Relaxed point defects in NiPdSi2 (P21/m)

Each is one defect in a periodic cell, named by the atoms that it adds and removes. Nearby atoms may have rearranged, and its site needn't be the most stable one. Unless it was free, the lattice is the bulk crystal's, which may come from another functional.

Ga in place of one Ni atom (GaNi15Pd16Si32), relaxed in r2SCAN:
64
Lattice="-5.3067 6.8196 -5.8657 -5.3067 -6.8196 -5.8657 -5.4111 -6.8196 5.8544" pbc="T T T"
Si -9.014 -0.981 -9.183
Si -12.205 -2.573 -8.345
Ni -10.697 -4.293 -7.663
Ni -10.675 -0.947 -7.602
Pd -13.364 -4.268 -7.021
Pd -8.014 -4.277 -7.035
Pd -8 -0.836 -6.989
Pd -8 2.541 -6.989
Si -15.173 -5.967 -6.55
Si -9.813 -5.967 -6.287
Si -9.828 -2.622 -6.276
Si -9.84 0.852 -6.345
Si -6.147 -4.13 -5.552
Si -11.55 -4.291 -5.381
Si -6.157 -0.842 -5.412
Si -6.157 2.547 -5.412
Pd -13.43 -5.967 -4.678
Pd -7.958 -5.967 -4.681
Pd -7.971 -2.59 -4.717
Pd -7.985 0.852 -4.719
Ga -5.296 -5.967 -4.153
Ni -5.279 -2.524 -4.067
Ni -5.288 0.852 -4.054
Ni -5.279 4.229 -4.067
Ni -10.659 -5.967 -4.029
Ni -10.637 -2.604 -4.024
Si -9.085 -7.647 -3.381
Si -9.085 -4.287 -3.381
Si -9.091 -0.869 -3.423
Si -3.77 -0.834 -3.4
Si -3.77 2.539 -3.4
Si -3.707 -4.134 -3.318
Si -12.292 -9.351 -2.482
Si -12.31 -5.967 -2.488
Si -12.292 -2.584 -2.482
Si -6.898 -2.542 -2.479
Si -6.929 0.852 -2.486
Si -6.847 -5.967 -2.328
Ni -10.751 -11.032 -1.911
Ni -10.751 -0.902 -1.911
Ni -10.743 -7.635 -1.841
Ni -10.743 -4.299 -1.841
Ni -5.39 -0.822 -1.797
Ni -5.369 -4.168 -1.737
Pd -8.057 -0.847 -1.156
Pd -2.707 -0.837 -1.17
Pd -8.037 -7.692 -1.146
Pd -8.037 -4.242 -1.146
Si -9.849 -9.339 -0.509
Si -9.858 -5.967 -0.469
Si -9.849 -2.596 -0.509
Si -4.521 -2.493 -0.411
Si -0.84 -0.985 0.313
Si -6.194 -7.702 0.493
Si -6.194 -4.233 0.493
Si -6.243 -0.824 0.485
Pd -8.027 -9.352 1.131
Pd -8.025 -5.967 1.134
Pd -8.027 -2.582 1.131
Pd -2.664 -2.525 1.149
Ni -5.336 -5.967 1.796
Ni -5.331 -2.511 1.842
Si -3.784 -4.245 2.442
Si -6.965 -5.967 3.363

Ga in place of one Pd atom (GaNi16Pd15Si32), relaxed in r2SCAN:
64
Lattice="-5.3067 6.8196 -5.8657 -5.3067 -6.8196 -5.8657 -5.4111 -6.8196 5.8544" pbc="T T T"
Si -9.102 -0.919 -9.244
Si -12.25 -2.572 -8.33
Ni -10.696 -4.249 -7.698
Ni -10.708 -0.836 -7.677
Pd -13.347 -4.333 -6.973
Pd -7.991 -4.269 -7.011
Pd -8.001 -0.842 -7.03
Pd -8.001 2.547 -7.03
Si -15.27 -5.967 -6.379
Si -9.821 -5.967 -6.356
Si -9.793 -2.523 -6.346
Si -9.825 0.852 -6.313
Si -11.438 -4.173 -5.45
Si -6.158 -4.246 -5.374
Si -6.159 -0.844 -5.422
Si -6.159 2.549 -5.422
Ga -13.298 -5.967 -4.738
Pd -7.991 -5.967 -4.716
Pd -7.98 -2.553 -4.714
Pd -7.974 0.852 -4.721
Ni -10.711 -5.967 -4.134
Ni -5.248 -5.967 -4.075
Ni -5.272 0.852 -4.076
Ni -10.637 -2.521 -4.043
Ni -5.297 -2.514 -4.034
Ni -5.297 4.219 -4.034
Si -9.127 -7.668 -3.413
Si -9.127 -4.267 -3.413
Si -3.795 -4.195 -3.378
Si -3.734 -0.851 -3.387
Si -9.088 -0.844 -3.382
Si -3.734 2.556 -3.387
Si -12.294 -9.389 -2.491
Si -6.929 -5.967 -2.505
Si -12.294 -2.545 -2.491
Si -6.943 -2.543 -2.464
Si -6.894 0.852 -2.501
Si -12.164 -5.967 -2.386
Ni -10.735 -11.061 -1.823
Ni -10.741 -7.729 -1.828
Ni -5.402 -4.279 -1.811
Ni -10.741 -4.205 -1.828
Ni -10.735 -0.873 -1.823
Ni -5.389 -0.866 -1.833
Pd -8.053 -7.66 -1.167
Pd -8.053 -4.274 -1.167
Pd -8.04 -0.781 -1.107
Pd -2.685 -0.846 -1.145
Si -9.871 -5.967 -0.509
Si -4.486 -2.592 -0.48
Si -9.861 -9.384 -0.447
Si -9.861 -2.551 -0.447
Si -6.131 -0.942 0.416
Si -6.223 -7.658 0.46
Si -6.223 -4.276 0.46
Si -0.852 -0.869 0.491
Pd -8.018 -9.375 1.128
Pd -8.034 -5.967 1.14
Pd -8.018 -2.56 1.128
Pd -2.673 -2.561 1.151
Ni -5.335 -5.967 1.82
Ni -5.33 -2.593 1.823
Si -3.781 -4.27 2.484
Si -6.965 -5.967 3.386

Ga in place of one Si atom (GaNi16Pd16Si31), relaxed in r2SCAN:
64
Lattice="-5.3067 6.8196 -5.8657 -5.3067 -6.8196 -5.8657 -5.4111 -6.8196 5.8544" pbc="T T T"
Si -9.057 -0.862 -9.248
Si -12.263 -2.584 -8.36
Ni -10.683 -4.255 -7.684
Ni -10.726 -0.943 -7.732
Pd -13.355 -4.279 -7.017
Pd -7.994 -4.257 -7.008
Pd -7.967 -0.892 -7.029
Pd -7.967 2.597 -7.029
Ga -9.78 0.852 -6.407
Si -15.177 -5.967 -6.331
Si -9.807 -5.967 -6.334
Si -9.811 -2.549 -6.328
Si -11.523 -4.267 -5.404
Si -6.158 -4.258 -5.395
Si -6.157 -0.843 -5.406
Si -6.157 2.548 -5.406
Pd -13.346 -5.967 -4.714
Pd -7.974 -5.967 -4.718
Pd -7.982 -2.547 -4.72
Pd -7.944 0.852 -4.694
Ni -10.649 -5.967 -4.051
Ni -10.641 -2.565 -4.052
Ni -5.289 -2.542 -4.053
Ni -5.289 4.247 -4.053
Ni -5.286 -5.967 -4.043
Ni -5.267 0.852 -4.045
Si -9.093 -7.67 -3.397
Si -9.093 -4.265 -3.397
Si -3.75 -4.253 -3.382
Si -3.732 -0.856 -3.385
Si -9.112 -0.836 -3.401
Si -3.732 2.561 -3.385
Si -12.274 -9.391 -2.496
Si -12.291 -5.967 -2.474
Si -6.907 -5.967 -2.47
Si -12.274 -2.543 -2.496
Si -6.956 -2.531 -2.494
Si -6.907 0.852 -2.474
Ni -5.42 -4.171 -1.866
Ni -10.74 -11.085 -1.821
Ni -10.729 -7.671 -1.831
Ni -10.729 -4.263 -1.831
Ni -5.377 -0.86 -1.818
Ni -10.74 -0.85 -1.821
Pd -8.05 -7.673 -1.157
Pd -8.05 -4.261 -1.157
Pd -8.049 -0.836 -1.152
Pd -2.687 -0.857 -1.142
Si -9.866 -9.378 -0.473
Si -9.854 -5.967 -0.478
Si -9.866 -2.557 -0.473
Si -4.505 -2.566 -0.463
Si -6.219 -7.683 0.462
Si -6.219 -4.251 0.462
Si -0.852 -0.857 0.471
Si -6.216 -0.848 0.462
Pd -8.031 -9.379 1.134
Pd -8.026 -5.967 1.143
Pd -8.031 -2.555 1.134
Pd -2.676 -2.567 1.146
Ni -5.361 -5.967 1.841
Ni -5.334 -2.55 1.814
Si -3.805 -4.279 2.465
Si -6.986 -5.967 3.393

As in place of one Ni atom (AsNi15Pd16Si32), relaxed in r2SCAN:
64
Lattice="-5.3067 6.8196 -5.8657 -5.3067 -6.8196 -5.8657 -5.4111 -6.8196 5.8544" pbc="T T T"
Si -9.041 -0.996 -9.166
Si -12.202 -2.563 -8.335
Ni -10.701 -4.301 -7.667
Ni -10.668 -0.996 -7.553
Pd -13.366 -4.255 -7.022
Pd -8.01 -4.291 -7.029
Pd -8.011 -0.827 -6.975
Pd -8.011 2.532 -6.975
Si -9.861 0.852 -6.357
Si -9.837 -5.967 -6.288
Si -9.827 -2.656 -6.249
Si -6.155 -4.043 -5.558
Si -11.561 -4.291 -5.379
Si -6.159 -0.824 -5.411
Si -6.159 2.528 -5.411
Pd -13.43 -5.967 -4.674
Pd -8.018 -5.967 -4.678
Pd -7.969 -2.61 -4.701
Pd -7.997 0.852 -4.715
As -5.34 -5.967 -4.422
Ni -5.277 -2.493 -4.055
Ni -5.277 4.198 -4.055
Ni -10.674 -5.967 -4.021
Ni -10.643 -2.629 -4
Ni -5.286 0.852 -4.05
Si -9.089 -7.634 -3.36
Si -9.089 -4.301 -3.36
Si -9.103 -0.884 -3.436
Si -3.76 -0.824 -3.391
Si -3.76 2.529 -3.391
Si -3.734 -4.119 -3.3
Si -12.322 -9.334 -2.484
Si -12.333 -5.967 -2.488
Si -12.322 -2.6 -2.484
Si -6.895 -2.552 -2.469
Si -6.932 0.852 -2.488
Si -6.648 -5.967 -2.329
Ni -10.752 -10.972 -1.903
Ni -10.752 -0.963 -1.903
Ni -10.754 -7.631 -1.836
Ni -10.754 -4.304 -1.836
Ni -5.394 -0.814 -1.801
Ni -5.361 -4.119 -1.688
Pd -8.059 -0.86 -1.156
Pd -2.703 -0.824 -1.164
Pd -8.016 -7.655 -1.15
Pd -8.016 -4.28 -1.15
Si -9.807 0.852 -0.918
Si -9.83 -9.307 -0.501
Si -9.843 -5.967 -0.467
Si -9.83 -2.627 -0.501
Si -4.52 -2.459 -0.384
Si -0.848 -1.072 0.308
Si -6.189 -7.719 0.518
Si -6.189 -4.215 0.518
Si -6.255 -0.824 0.486
Pd -8.032 -9.351 1.132
Pd -8.007 -5.967 1.149
Pd -8.032 -2.584 1.132
Pd -2.662 -2.504 1.164
Ni -5.33 -5.967 1.795
Ni -5.337 -2.486 1.866
Si -3.797 -4.231 2.43
Si -6.933 -5.967 3.383

As in place of one Pd atom (AsNi16Pd15Si32), relaxed in r2SCAN:
64
Lattice="-5.3067 6.8196 -5.8657 -5.3067 -6.8196 -5.8657 -5.4111 -6.8196 5.8544" pbc="T T T"
Si -9.089 -0.99 -9.215
Si -12.227 -2.539 -8.352
Ni -10.711 -4.252 -7.697
Ni -10.699 -0.826 -7.666
Pd -13.342 -4.25 -7.022
Pd -8.005 -4.272 -7.017
Pd -7.989 -0.83 -7.037
Pd -7.989 2.535 -7.037
Si -15.305 -5.967 -6.41
Si -9.841 -5.967 -6.347
Si -9.796 -2.524 -6.34
Si -9.818 0.852 -6.31
Si -11.443 -4.174 -5.439
Si -6.184 -4.238 -5.389
Si -6.145 -0.848 -5.427
Si -6.145 2.553 -5.427
Pd -7.995 -5.967 -4.723
Pd -7.972 -2.543 -4.728
Pd -7.963 0.852 -4.731
As -13.567 -5.967 -4.586
Ni -10.637 -5.967 -4.119
Ni -5.321 -5.967 -4.092
Ni -5.288 -2.526 -4.053
Ni -5.28 0.852 -4.077
Ni -5.288 4.231 -4.053
Ni -10.627 -2.514 -4.039
Si -9.104 -7.681 -3.41
Si -9.104 -4.253 -3.41
Si -9.089 -0.835 -3.4
Si -3.748 -0.835 -3.39
Si -3.748 2.539 -3.39
Si -3.782 -4.125 -3.349
Si -12.3 -9.396 -2.494
Si -6.937 -5.967 -2.495
Si -6.921 -2.576 -2.486
Si -12.3 -2.538 -2.494
Si -6.914 0.852 -2.496
Si -12.041 -5.967 -2.319
Ni -10.73 -11.058 -1.827
Ni -10.726 -7.766 -1.826
Ni -5.392 -4.289 -1.801
Ni -10.726 -4.169 -1.826
Ni -10.73 -0.877 -1.827
Ni -5.404 -0.863 -1.831
Pd -8.045 -7.662 -1.168
Pd -8.045 -4.272 -1.168
Pd -8.035 -0.865 -1.156
Pd -2.699 -0.843 -1.151
Si -9.867 -5.967 -0.518
Si -4.49 -2.591 -0.474
Si -9.847 -9.399 -0.442
Si -9.847 -2.535 -0.442
Si -6.136 -0.941 0.427
Si -6.211 -7.651 0.463
Si -6.211 -4.283 0.463
Si -0.877 -0.877 0.477
Pd -8 -9.337 1.127
Pd -8.033 -5.967 1.132
Pd -8 -2.598 1.127
Pd -2.666 -2.572 1.137
Ni -5.335 -5.967 1.825
Ni -5.32 -2.6 1.827
Si -3.782 -4.279 2.465
Si -6.975 -5.967 3.381

As in place of one Si atom (AsNi16Pd16Si31), relaxed in r2SCAN:
64
Lattice="-5.3067 6.8196 -5.8657 -5.3067 -6.8196 -5.8657 -5.4111 -6.8196 5.8544" pbc="T T T"
Si -9.083 -0.864 -9.266
Si -12.238 -2.547 -8.344
Ni -10.688 -4.246 -7.708
Ni -10.697 -0.834 -7.687
Pd -13.353 -4.257 -7.028
Pd -7.994 -4.277 -7.017
Pd -8.02 -0.893 -7.001
Pd -8.02 2.598 -7.001
Si -9.81 -5.967 -6.376
Si -15.172 -5.967 -6.327
Si -9.808 -2.546 -6.346
Si -9.814 0.852 -6.321
Si -11.508 -4.252 -5.448
Si -6.164 -4.266 -5.39
Si -6.164 -0.861 -5.389
Si -6.164 2.566 -5.389
Pd -13.364 -5.967 -4.743
Pd -7.975 -5.967 -4.718
Pd -7.981 -2.565 -4.718
Pd -7.978 0.852 -4.722
Ni -10.612 -5.967 -4.158
Ni -10.642 -2.558 -4.063
Ni -5.285 0.852 -4.053
Ni -5.29 -5.967 -4.034
Ni -5.289 -2.55 -4.034
Ni -5.289 4.255 -4.034
Si -9.108 -7.675 -3.393
Si -9.108 -4.259 -3.393
Si -3.776 -4.25 -3.4
Si -9.105 -0.854 -3.399
Si -3.736 -0.857 -3.397
Si -3.736 2.562 -3.397
Si -12.278 -9.402 -2.484
As -12.179 -5.967 -2.474
Si -6.943 -5.967 -2.485
Si -6.932 -2.568 -2.479
Si -12.278 -2.532 -2.484
Si -6.919 0.852 -2.482
Ni -10.736 -11.099 -1.818
Ni -10.724 -7.747 -1.784
Ni -5.39 -4.28 -1.821
Ni -10.724 -4.187 -1.784
Ni -5.381 -0.869 -1.843
Ni -10.736 -0.836 -1.818
Pd -8.046 -7.664 -1.152
Pd -8.046 -4.27 -1.152
Pd -8.046 -0.858 -1.162
Pd -2.688 -0.837 -1.152
Si -9.865 -5.967 -0.474
Si -4.501 -2.569 -0.48
Si -9.865 -9.405 -0.445
Si -9.865 -2.53 -0.445
Si -6.201 -0.863 0.418
Si -6.213 -7.671 0.46
Si -6.213 -4.263 0.46
Si -0.857 -0.849 0.476
Pd -8.021 -9.394 1.144
Pd -8.031 -5.967 1.142
Pd -8.021 -2.541 1.144
Pd -2.674 -2.55 1.148
Ni -5.334 -5.967 1.813
Ni -5.335 -2.556 1.802
Si -3.799 -4.261 2.467
Si -6.972 -5.967 3.373

Sb in place of one Ni atom (Ni15Pd16SbSi32), relaxed in r2SCAN:
64
Lattice="-5.3067 6.8196 -5.8657 -5.3067 -6.8196 -5.8657 -5.4111 -6.8196 5.8544" pbc="T T T"
Si -8.987 -1.055 -9.134
Si -12.185 -2.571 -8.347
Ni -10.704 -4.307 -7.668
Ni -10.665 -0.987 -7.553
Pd -8.031 -4.282 -7.046
Pd -13.361 -4.243 -7.028
Pd -8.002 -0.821 -6.967
Pd -8.002 2.526 -6.967
Si -9.844 -5.967 -6.296
Si -9.838 -2.654 -6.255
Si -9.858 0.852 -6.337
Si -6.181 -3.975 -5.615
Si -6.181 5.68 -5.615
Si -11.559 -4.292 -5.379
Si -6.153 -0.821 -5.413
Si -6.153 2.526 -5.413
Pd -13.382 -5.967 -4.678
Pd -8.053 -5.967 -4.694
Pd -7.979 -2.603 -4.709
Pd -7.993 0.852 -4.713
Sb -5.329 -5.967 -4.284
Ni -5.27 -2.476 -4.061
Ni -5.289 0.852 -4.051
Ni -5.27 4.181 -4.061
Ni -10.673 -5.967 -4.017
Ni -10.639 -2.629 -4.006
Si -9.09 -7.638 -3.363
Si -9.09 -4.296 -3.363
Si -9.1 -0.879 -3.439
Si -3.767 -0.815 -3.402
Si -3.767 2.52 -3.402
Si -3.68 -4.059 -3.269
Si -12.303 -9.331 -2.482
Si -12.319 -5.967 -2.48
Si -12.303 -2.603 -2.482
Si -6.878 -2.543 -2.481
Si -6.936 0.852 -2.486
Si -6.768 -5.967 -2.174
Ni -10.758 -10.984 -1.931
Ni -10.758 -0.951 -1.931
Ni -10.748 -7.624 -1.837
Ni -10.748 -4.311 -1.837
Ni -5.397 -0.808 -1.802
Ni -5.358 -4.128 -1.687
Pd -8.054 -0.872 -1.162
Pd -2.724 -0.833 -1.18
Pd -8.03 -7.705 -1.14
Pd -8.03 -4.23 -1.14
Si -9.785 0.852 -0.958
Si -9.833 -9.314 -0.51
Si -9.848 -5.967 -0.467
Si -9.833 -2.62 -0.51
Si -4.531 -2.461 -0.389
Si -6.184 -7.717 0.524
Si -6.184 -4.218 0.524
Si -6.252 -0.822 0.487
Pd -8.023 -9.344 1.127
Pd -8.01 -5.967 1.133
Pd -8.023 -2.591 1.127
Pd -2.672 -2.512 1.157
Ni -5.335 -5.967 1.801
Ni -5.333 -2.485 1.86
Si -3.793 -4.236 2.427
Si -6.951 -5.967 3.377

Sb in place of one Pd atom (Ni16Pd15SbSi32), relaxed in r2SCAN:
64
Lattice="-5.3067 6.8196 -5.8657 -5.3067 -6.8196 -5.8657 -5.4111 -6.8196 5.8544" pbc="T T T"
Si -9.089 -1.016 -9.182
Si -12.28 -2.537 -8.339
Ni -10.709 -4.216 -7.736
Ni -10.72 -0.81 -7.686
Pd -13.345 -4.288 -7
Pd -8.003 -4.283 -7.024
Pd -7.966 -0.774 -7.034
Pd -7.966 2.479 -7.034
Si -9.835 -5.967 -6.439
Si -9.756 -2.475 -6.382
Si -9.81 0.852 -6.32
Si -11.373 -4.088 -5.509
Si -6.201 -4.252 -5.356
Si -6.151 -0.878 -5.375
Si -6.151 2.583 -5.375
Sb -13.302 -5.967 -4.652
Pd -8.033 -5.967 -4.718
Pd -7.993 -2.56 -4.722
Pd -7.958 0.852 -4.708
Ni -10.71 -5.967 -4.287
Ni -5.327 -5.967 -4.08
Ni -5.273 0.852 -4.086
Ni -10.638 -2.474 -4.046
Ni -5.307 -2.55 -3.998
Ni -5.307 4.255 -3.998
Si -9.228 -7.659 -3.428
Si -9.228 -4.275 -3.428
Si -9.092 -0.837 -3.391
Si -3.742 -0.846 -3.398
Si -3.742 2.551 -3.398
Si -3.782 -4.099 -3.316
Si -12.315 -9.385 -2.49
Si -6.971 -5.967 -2.52
Si -6.973 -2.578 -2.473
Si -12.315 -2.55 -2.49
Si -6.887 0.852 -2.5
Si -11.789 -5.967 -2.221
Ni -5.403 -0.898 -1.87
Ni -10.744 -11.037 -1.824
Ni -5.413 -4.305 -1.821
Ni -10.744 -0.897 -1.824
Ni -10.721 -7.88 -1.727
Ni -10.721 -4.054 -1.727
Pd -8.067 -7.638 -1.182
Pd -8.067 -4.296 -1.182
Pd -2.696 -0.831 -1.158
Pd -8.039 -0.827 -1.135
Si -10.064 -12.787 -0.567
Si -9.877 -5.967 -0.51
Si -4.449 -2.64 -0.516
Si -9.851 -9.447 -0.369
Si -9.851 -2.488 -0.369
Si -6.221 -7.634 0.433
Si -6.221 -4.3 0.433
Si -6.066 -1.027 0.357
Si -0.894 -0.863 0.509
Pd -7.984 -9.331 1.118
Pd -8.037 -5.967 1.136
Pd -7.984 -2.603 1.118
Pd -2.686 -2.555 1.144
Ni -5.335 -5.967 1.803
Ni -5.332 -2.641 1.819
Si -3.786 -4.278 2.474
Si -6.955 -5.967 3.376

Sb in place of one Si atom (Ni16Pd16SbSi31), relaxed in r2SCAN:
64
Lattice="-5.3067 6.8196 -5.8657 -5.3067 -6.8196 -5.8657 -5.4111 -6.8196 5.8544" pbc="T T T"
Si -9.059 -0.845 -9.243
Si -12.27 -2.518 -8.341
Ni -10.696 -4.208 -7.76
Ni -10.703 -0.816 -7.693
Pd -13.347 -4.261 -7.037
Pd -8 -4.28 -7.034
Pd -8.029 -0.937 -6.968
Pd -8.029 2.642 -6.968
Si -9.804 -5.967 -6.508
Si -9.82 -2.539 -6.356
Si -15.172 -5.967 -6.329
Si -9.794 0.852 -6.325
Si -11.483 -4.224 -5.49
Si -6.19 -4.289 -5.375
Si -6.163 -0.913 -5.334
Si -6.163 2.618 -5.334
Pd -13.374 -5.967 -4.769
Pd -7.968 -5.967 -4.721
Pd -7.996 -2.599 -4.704
Pd -7.968 0.852 -4.718
Ni -10.549 -5.967 -4.389
Ni -10.642 -2.51 -4.077
Ni -5.29 0.852 -4.068
Ni -5.299 -5.967 -4.016
Ni -5.29 -2.61 -3.988
Ni -5.29 4.315 -3.988
Si -9.215 -7.65 -3.401
Si -9.215 -4.284 -3.401
Si -3.752 -4.27 -3.377
Si -9.097 -0.855 -3.403
Si -3.739 -0.878 -3.419
Si -3.739 2.583 -3.419
Si -12.268 -9.416 -2.481
Sb -12.049 -5.967 -2.463
Si -6.964 -5.967 -2.493
Si -6.963 -2.597 -2.476
Si -12.268 -2.518 -2.481
Si -6.901 0.852 -2.483
Ni -5.389 -0.907 -1.894
Ni -10.731 -11.116 -1.812
Ni -5.396 -4.299 -1.827
Ni -10.731 -0.819 -1.812
Ni -10.692 -7.901 -1.664
Ni -10.692 -4.034 -1.664
Pd -8.058 -7.639 -1.156
Pd -8.058 -4.296 -1.156
Pd -8.041 -0.854 -1.172
Pd -2.693 -0.835 -1.169
Si -9.877 -5.967 -0.472
Si -4.513 -2.576 -0.49
Si -9.849 -9.492 -0.364
Si -9.849 -2.443 -0.364
Si -6.224 -7.65 0.44
Si -6.224 -4.284 0.44
Si -6.177 -0.891 0.375
Si -0.883 -0.825 0.49
Pd -8.04 -5.967 1.148
Pd -7.996 -9.419 1.15
Pd -7.996 -2.515 1.15
Pd -2.689 -2.515 1.162
Ni -5.327 -5.967 1.806
Ni -5.336 -2.604 1.789
Si -3.79 -4.26 2.462
Si -6.972 -5.967 3.367

Hg in place of one Ni atom (HgNi15Pd16Si32), relaxed in r2SCAN:
64
Lattice="-5.3067 6.8196 -5.8657 -5.3067 -6.8196 -5.8657 -5.4111 -6.8196 5.8544" pbc="T T T"
Si -8.91 -0.989 -9.161
Si -12.196 -2.552 -8.36
Ni -10.698 -4.268 -7.681
Ni -10.674 -0.869 -7.647
Pd -8.043 -4.264 -7.051
Pd -13.343 -4.232 -7.028
Pd -7.977 -0.846 -6.967
Pd -7.977 2.551 -6.967
Si -15.092 -5.967 -6.558
Si -9.842 -5.967 -6.329
Si -9.831 -2.57 -6.317
Si -9.81 0.852 -6.3
Si -6.208 -4.118 -5.569
Si -11.525 -4.268 -5.398
Si -6.141 -0.858 -5.379
Si -6.141 2.563 -5.379
Pd -13.337 -5.967 -4.72
Pd -8.025 -5.967 -4.728
Pd -7.985 -2.576 -4.722
Pd -7.968 0.852 -4.704
Ni -5.268 -2.579 -4.06
Ni -5.268 4.284 -4.06
Ni -10.659 -5.967 -4.041
Hg -5.301 -5.967 -4.002
Ni -10.637 -2.568 -4.049
Ni -5.289 0.852 -4.041
Si -9.112 -7.664 -3.391
Si -9.112 -4.27 -3.391
Si -9.092 -0.858 -3.413
Si -3.778 -0.842 -3.416
Si -3.778 2.547 -3.416
Si -3.604 -4.125 -3.296
Si -12.264 -9.363 -2.476
Si -12.297 -5.967 -2.481
Si -12.264 -2.571 -2.476
Si -6.889 -2.563 -2.494
Si -6.921 0.852 -2.469
Si -7.107 -5.967 -2.328
Ni -10.749 -11.062 -1.886
Ni -10.749 -0.872 -1.886
Ni -10.74 -7.643 -1.818
Ni -10.74 -4.291 -1.818
Ni -5.368 -4.246 -1.781
Ni -5.391 -0.846 -1.815
Pd -8.036 -0.883 -1.162
Pd -2.736 -0.85 -1.186
Pd -8.061 -7.74 -1.132
Pd -8.061 -4.194 -1.132
Si -9.859 -9.371 -0.487
Si -9.869 -5.967 -0.454
Si -9.859 -2.564 -0.487
Si -4.524 -2.544 -0.452
Si -0.901 -0.997 0.297
Si -6.197 -7.67 0.471
Si -6.197 -4.264 0.471
Si -6.218 -0.847 0.468
Pd -8.009 -9.348 1.134
Pd -8.033 -5.967 1.125
Pd -8.009 -2.586 1.134
Pd -2.679 -2.539 1.144
Ni -5.336 -5.967 1.817
Ni -5.33 -2.547 1.817
Si -3.785 -4.257 2.453
Si -6.984 -5.967 3.365

Hg in place of one Pd atom (HgNi16Pd15Si32), relaxed in r2SCAN:
64
Lattice="-5.3067 6.8196 -5.8657 -5.3067 -6.8196 -5.8657 -5.4111 -6.8196 5.8544" pbc="T T T"
Si -9.143 -0.968 -9.205
Si -12.245 -2.558 -8.344
Ni -10.692 -4.258 -7.705
Ni -10.727 -0.836 -7.653
Pd -13.35 -4.272 -7.022
Pd -7.993 -4.265 -7.019
Pd -7.998 -0.832 -7.024
Pd -7.998 2.537 -7.024
Si -15.276 -5.967 -6.432
Si -9.816 -5.967 -6.351
Si -9.791 -2.527 -6.347
Si -9.83 0.852 -6.309
Si -11.432 -4.178 -5.464
Si -6.157 -4.251 -5.386
Si -6.157 -0.839 -5.423
Si -6.157 2.544 -5.423
Hg -13.311 -5.967 -4.717
Pd -7.979 -5.967 -4.722
Pd -7.977 -2.555 -4.724
Pd -7.978 0.852 -4.722
Ni -10.648 -5.967 -4.104
Ni -5.276 -5.967 -4.054
Ni -5.281 0.852 -4.071
Ni -10.636 -2.537 -4.042
Ni -5.303 -2.505 -4.044
Ni -5.303 4.21 -4.044
Si -9.106 -7.672 -3.407
Si -9.106 -4.263 -3.407
Si -9.098 -0.85 -3.398
Si -3.736 -0.845 -3.39
Si -3.736 2.55 -3.39
Si -3.836 -4.147 -3.339
Si -12.301 -9.372 -2.495
Si -6.938 -5.967 -2.496
Si -12.301 -2.562 -2.495
Si -6.938 -2.557 -2.478
Si -6.908 0.852 -2.494
Si -12.088 -5.967 -2.326
Ni -10.745 -11.046 -1.839
Ni -10.722 -7.745 -1.823
Ni -5.42 -4.278 -1.788
Ni -10.722 -4.189 -1.823
Ni -10.745 -0.888 -1.839
Ni -5.386 -0.857 -1.84
Pd -8.054 -7.662 -1.159
Pd -8.054 -4.272 -1.159
Pd -8.043 -0.842 -1.156
Pd -2.686 -0.85 -1.153
Si -9.865 -5.967 -0.506
Si -4.485 -2.588 -0.481
Si -9.862 -9.39 -0.444
Si -9.862 -2.544 -0.444
Si -6.125 -0.937 0.402
Si -6.22 -7.665 0.472
Si -6.22 -4.269 0.472
Si -0.851 -0.864 0.479
Pd -8.022 -9.372 1.133
Pd -8.033 -5.967 1.141
Pd -8.022 -2.562 1.133
Pd -2.67 -2.56 1.142
Ni -5.336 -5.967 1.824
Ni -5.329 -2.578 1.823
Si -3.791 -4.264 2.468
Si -6.966 -5.967 3.385

Hg in place of one Si atom (HgNi16Pd16Si31), relaxed in r2SCAN:
64
Lattice="-5.3067 6.8196 -5.8657 -5.3067 -6.8196 -5.8657 -5.4111 -6.8196 5.8544" pbc="T T T"
Si -9.03 -0.837 -9.221
Si -12.243 -2.539 -8.346
Ni -10.695 -4.255 -7.73
Ni -10.709 -0.849 -7.679
Pd -13.35 -4.259 -7.048
Pd -7.997 -4.251 -7.034
Pd -8.11 -1.01 -6.919
Pd -8.11 2.715 -6.919
Si -15.195 -5.967 -6.384
Si -9.774 -5.967 -6.431
Si -9.851 -2.597 -6.317
Si -9.789 0.852 -6.339
Si -11.536 -4.287 -5.432
Si -6.17 -4.269 -5.403
Si -6.183 -0.89 -5.406
Si -6.183 2.595 -5.406
Pd -13.428 -5.967 -4.819
Pd -7.934 -5.967 -4.737
Pd -7.984 -2.618 -4.686
Pd -7.975 0.852 -4.73
Ni -10.508 -5.967 -4.283
Ni -10.645 -2.57 -4.056
Ni -5.302 0.852 -4.081
Ni -5.301 -5.967 -4.045
Ni -5.28 -2.587 -4.029
Ni -5.28 4.292 -4.029
Si -9.108 -7.641 -3.378
Si -9.108 -4.294 -3.378
Si -3.723 -4.277 -3.355
Si -9.096 -0.867 -3.414
Si -3.746 -0.859 -3.412
Si -3.746 2.564 -3.412
Si -12.291 -9.351 -2.485
Si -6.93 -5.967 -2.479
Si -12.291 -2.583 -2.485
Si -6.936 -2.576 -2.481
Si -6.921 0.852 -2.5
Hg -12.19 -5.967 -2.433
Ni -5.388 -0.86 -1.864
Ni -10.741 -11.08 -1.84
Ni -5.402 -4.266 -1.813
Ni -10.741 -0.854 -1.84
Ni -10.643 -7.854 -1.735
Ni -10.643 -4.08 -1.735
Pd -8.043 -0.856 -1.182
Pd -2.69 -0.864 -1.169
Pd -8.022 -7.657 -1.14
Pd -8.022 -4.277 -1.14
Si -9.88 -5.967 -0.509
Si -4.544 -2.517 -0.451
Si -9.832 -9.45 -0.415
Si -9.832 -2.484 -0.415
Si -6.229 -0.828 0.434
Si -6.211 -7.665 0.477
Si -6.211 -4.27 0.477
Si -0.863 -0.845 0.462
Pd -8.013 -9.396 1.141
Pd -8.051 -5.967 1.141
Pd -8.013 -2.538 1.141
Pd -2.677 -2.496 1.179
Ni -5.331 -5.967 1.819
Ni -5.339 -2.545 1.81
Si -3.789 -4.248 2.452
Si -6.987 -5.967 3.369
